Relaxed structures: Pm-3m ZrRu(110) on I41/amd HfSiO4(101)

2 cells of ZrRu(110) on 1 of HfSiO4(101), with [1-1-1] along [1-1-1]; the film is strained by +0.8% and −3.7% in the plane and +2.3% along its normal. The learned potential PET-MAD placed the film on the substrate, for up to three pairs of terminations. DFT then relaxed up to 6 Å on each side of the interface, with the rest of the substrate held and the rest of the film rigid, and the same atoms of each slab alone.

The interface (10 Hf, 40 O, 10 Ru, 10 Si and 10 Zr atoms), relaxed in r2SCAN+rVV10:
80
Lattice="5.5123 0 0 1.6124 5.2712 0 0 0 46.08" pbc="T T F"
O 5.481 1.599 6.929
O 3.131 4.772 6.929
Hf 4.502 3.33 7.099
O 2.877 2.126 7.388
Si 0.278 0.205 7.669
O 6.062 4.485 7.746
Si 2.955 2.187 8.966
O 4.289 3.175 9.112
O 0.404 0.3 9.348
O 3.137 0.805 9.777
O 1.688 2.768 9.777
Hf 5.818 4.306 10.064
Hf 1.39 1.03 11.137
O 5.473 2.537 11.487
O 4.026 4.492 11.487
O 6.779 5.015 11.75
O 2.858 2.115 12.241
Si 4.162 3.079 12.26
O 1.097 0.812 13.383
Si 6.918 5.118 13.363
O 4.301 3.182 13.873
O 4.002 0.392 14.16
O 1.545 3.712 14.16
Hf 2.55 1.886 14.466
Hf 5.306 3.925 15.569
O 2.241 0.149 15.875
O 0.798 2.1 15.875
O 3.554 2.63 16.161
Si 0.937 0.693 16.672
O 6.758 5 16.652
Si 3.693 2.733 17.774
O 4.997 3.697 17.794
O 1.077 0.796 18.285
O 3.833 1.326 18.571
O 2.389 3.277 18.571
Hf 6.449 4.772 18.877
Hf 2.081 1.54 19.98
O 6.141 3.034 20.286
O 4.698 4.985 20.286
O 0.329 0.244 20.573
O 3.533 2.614 21.063
Si 4.837 3.579 21.083
Si 0.469 0.347 22.186
O 1.773 1.312 22.205
O 4.964 3.677 22.698
O 4.652 0.883 22.948
O 2.207 4.192 22.951
Hf 3.232 2.391 23.341
Hf 5.969 4.42 24.338
O 2.937 0.669 24.746
O 1.488 2.613 24.735
O 4.344 3.17 25.08
O 0.288 0.216 25.336
Si 1.593 1.185 25.526
Si 4.22 3.159 26.738
O 1.687 1.187 27.137
O 2.725 3.54 27.171
O 5.34 4.248 27.24
O 4.565 1.75 27.421
Hf 1.639 5.217 27.596
Zr 1.876 2.087 29.167
Zr 5.037 4.484 29.724
Ru 4.38 1.809 29.797
Ru 2.335 4.651 30.003
Zr 5.37 0.647 32.039
Ru 2.615 0.594 32.075
Zr 3.349 3.196 32.067
Ru 6.114 3.248 32.07
Zr 1.604 1.926 34.392
Ru 4.36 1.926 34.392
Ru 2.41 4.562 34.392
Zr 5.166 4.562 34.392
Ru 2.579 0.608 36.746
Ru 6.141 3.244 36.746
Zr 5.338 0.608 36.776
Zr 3.388 3.243 36.776
Ru 4.36 1.924 38.885
Ru 2.41 4.56 38.885
Zr 1.608 1.925 39.169
Zr 5.17 4.561 39.169

The strained slab of Pm-3m ZrRu(110) alone (10 Ru and 10 Zr atoms), relaxed in r2SCAN+rVV10:
20
Lattice="5.5123 0 0 1.6124 5.2712 0 0 0 23.04" pbc="T T F"
Zr 1.597 1.934 6.753
Zr 5.159 4.569 6.753
Ru 4.352 1.933 7.055
Ru 2.402 4.569 7.055
Ru 2.571 0.616 9.203
Zr 5.328 0.616 9.158
Zr 3.378 3.251 9.158
Ru 6.134 3.251 9.203
Zr 1.596 1.934 11.518
Ru 4.352 1.934 11.518
Ru 2.403 4.569 11.518
Zr 5.159 4.569 11.518
Ru 2.571 0.615 13.872
Zr 5.331 0.615 13.903
Zr 3.381 3.251 13.903
Ru 6.134 3.251 13.872
Ru 4.352 1.932 16.011
Ru 2.402 4.567 16.011
Zr 1.601 1.933 16.296
Zr 5.163 4.568 16.296
